Relaxed surfaces of HgMoTiO6 (Pbcn)

Miller indices refer to the conventional cell with roughly a = 4.8 Å, b = 17.7 Å, c = 5.0 Å. A slab's termination, or an adsorbate's site, needn't be the most stable one. Unless it was free, the lattice is the bulk crystal's, which may come from another functional.

A (130) slab (12 Hg, 12 Mo, 72 O and 12 Ti atoms), relaxed in r2SCAN:
108
Lattice="4.972 0 0 0 23.1806 0 0 0 25.2415" pbc="T T F"
O 0.759 0.491 6.203
O 1.727 12.081 6.203
O 0.721 6.7 6.886
O 1.765 18.29 6.886
O 1.88 9.363 7.322
O 0.606 20.953 7.322
Mo 1.322 11.115 7.522
Mo 1.164 22.705 7.522
Hg 0.078 4.976 7.608
Hg 2.408 16.567 7.608
O 4.546 11.098 7.69
O 2.912 22.689 7.69
Ti 1.528 7.707 8.11
Ti 0.958 19.297 8.11
O 4.362 3.288 8.437
O 3.096 14.878 8.437
O 2.956 6.636 8.534
O 4.502 18.226 8.534
O 0.496 0.17 9.09
O 1.99 11.76 9.09
O 0.281 7.825 9.483
O 2.205 19.416 9.483
O 2.136 4.186 9.765
Hg 3.765 10.646 9.82
O 0.35 15.777 9.765
Hg 3.693 22.236 9.82
Mo 3.632 3.225 10.091
Mo 3.826 14.816 10.091
O 3.059 1.565 10.186
Ti 3.662 6.838 10.215
O 2.624 8.664 10.175
O 4.399 13.155 10.186
Ti 3.796 18.428 10.215
O 4.834 20.254 10.175
O 4.592 5.259 10.429
O 2.866 16.849 10.429
O 0.517 10.166 11.098
O 1.969 21.756 11.098
O 0.221 3 11.155
O 2.265 14.591 11.155
Hg 1.146 0.999 11.301
O 2.055 6.456 11.291
Hg 1.339 12.589 11.301
O 0.431 18.046 11.291
Mo 1.172 8.529 11.392
Mo 1.314 20.119 11.392
Ti 1.232 4.753 11.493
Ti 1.254 16.343 11.493
O 4.599 7.631 11.864
O 2.859 19.221 11.864
O 2.813 3.72 12.08
O 4.645 15.31 12.08
O 3.043 11.395 12.281
O 4.415 22.985 12.281
O 1.929 8.711 12.961
O 0.557 20.301 12.961
O 0.327 4.795 13.162
O 2.159 16.386 13.162
O 2.113 0.884 13.377
O 0.373 12.475 13.377
Ti 3.718 3.762 13.749
Ti 3.74 15.353 13.749
Mo 3.8 11.577 13.849
Mo 3.658 23.167 13.849
Hg 3.632 7.517 13.941
Hg 3.825 19.107 13.941
O 4.541 2.06 13.95
O 2.917 13.65 13.95
O 2.707 5.515 14.086
O 4.455 9.94 14.144
O 4.751 17.105 14.086
O 3.003 21.53 14.144
O 2.106 3.257 14.813
O 0.38 14.847 14.813
Ti 1.176 1.678 15.027
Ti 1.31 13.268 15.027
O 0.573 6.951 15.055
O 2.348 11.442 15.066
O 1.913 18.541 15.055
O 0.138 23.032 15.066
Mo 1.146 5.29 15.15
Mo 1.34 16.88 15.15
Hg 1.207 9.46 15.421
Hg 1.279 21.05 15.421
O 4.622 4.329 15.477
O 2.836 15.919 15.477
O 2.767 0.69 15.758
O 4.691 12.28 15.758
O 2.982 8.346 16.151
O 4.475 19.936 16.151
O 0.47 1.879 16.707
O 2.016 13.47 16.707
O 1.876 5.228 16.805
O 0.61 16.818 16.805
Ti 4.014 0.809 17.131
Ti 3.444 12.399 17.131
Hg 2.564 3.539 17.633
O 0.426 9.007 17.551
Hg 4.894 15.129 17.633
O 2.06 20.598 17.551
Mo 3.65 8.991 17.72
Mo 3.808 20.581 17.72
O 3.092 10.743 17.92
O 4.366 22.333 17.92
O 3.207 1.815 18.355
O 4.251 13.406 18.355
O 3.245 8.025 19.039
O 4.213 19.615 19.039

A (010) slab (4 Hg, 4 Mo, 24 O and 4 Ti atoms), relaxed in r2SCAN:
36
Lattice="4.8744 0 0 0 4.972 0 0 0 30.8724" pbc="T T F"
O 3.593 2.948 7.385
O 1.281 4.51 7.385
Hg 0 1.243 7.619
Mo 2.437 3.729 8.502
O 3.37 0.256 9.04
O 1.505 2.23 9.04
O 3.602 2.831 10.209
O 1.273 4.627 10.209
Ti 2.437 1.243 10.625
Ti 0 3.729 11.255
O 3.701 0.346 11.68
O 1.173 2.14 11.68
O 3.965 2.766 12.852
O 0.91 4.692 12.852
Mo 0 1.243 13.385
Hg 2.437 3.729 14.2
O 3.693 0.574 14.529
O 1.182 1.912 14.529
O 3.693 3.06 16.343
O 1.182 4.398 16.343
Hg 2.437 1.243 16.672
Mo 0 3.729 17.487
O 3.965 0.28 18.02
O 0.91 2.206 18.02
O 3.701 2.832 19.192
O 1.173 4.626 19.192
Ti 0 1.243 19.618
Ti 2.437 3.729 20.247
O 3.602 0.345 20.664
O 1.273 2.141 20.664
O 3.37 2.742 21.832
O 1.505 4.716 21.832
Mo 2.437 1.243 22.37
Hg 0 3.729 23.253
O 3.593 0.462 23.488
O 1.281 2.024 23.488
